Relaxed surfaces of ZrGePt (P-6m2)

Miller indices refer to the conventional cell with roughly a = 4.2 Å, c = 7.8 Å. A slab's termination, or an adsorbate's site, needn't be the most stable one. Unless it was free, the lattice is the bulk crystal's, which may come from another functional.

A (0001) slab (8 Ge, 8 Pt and 8 Zr atoms), relaxed in r2SCAN with the first 10 atoms held:
24
Lattice="4.1451 0 0 0 7.1796 0 0 0 31.3116" pbc="T T F"
Ge 0 0 13.336
Ge 2.073 3.59 13.336
Pt 2.073 1.197 14.25
Pt 0 4.786 14.25
Zr 0 2.393 15.656
Zr 2.073 5.983 15.656
Pt 2.073 1.197 17.061
Pt 0 4.786 17.061
Ge 0 0 17.975
Ge 2.073 3.59 17.975
Pt 2.073 1.436 9.029
Zr 2.073 5.483 9.029
Ge 0 0.07 9.141
Pt 0 3.269 9.452
Ge 2.073 3.367 10.778
Zr 2.073 0.585 11.499
Zr 0 5.186 11.471
Zr 2.073 1.597 19.841
Zr 0 4.175 19.813
Ge 0 6.957 20.534
Pt 2.073 6.859 21.859
Ge 2.073 3.66 22.17
Zr 0 1.893 22.283
Pt 0 5.026 22.283
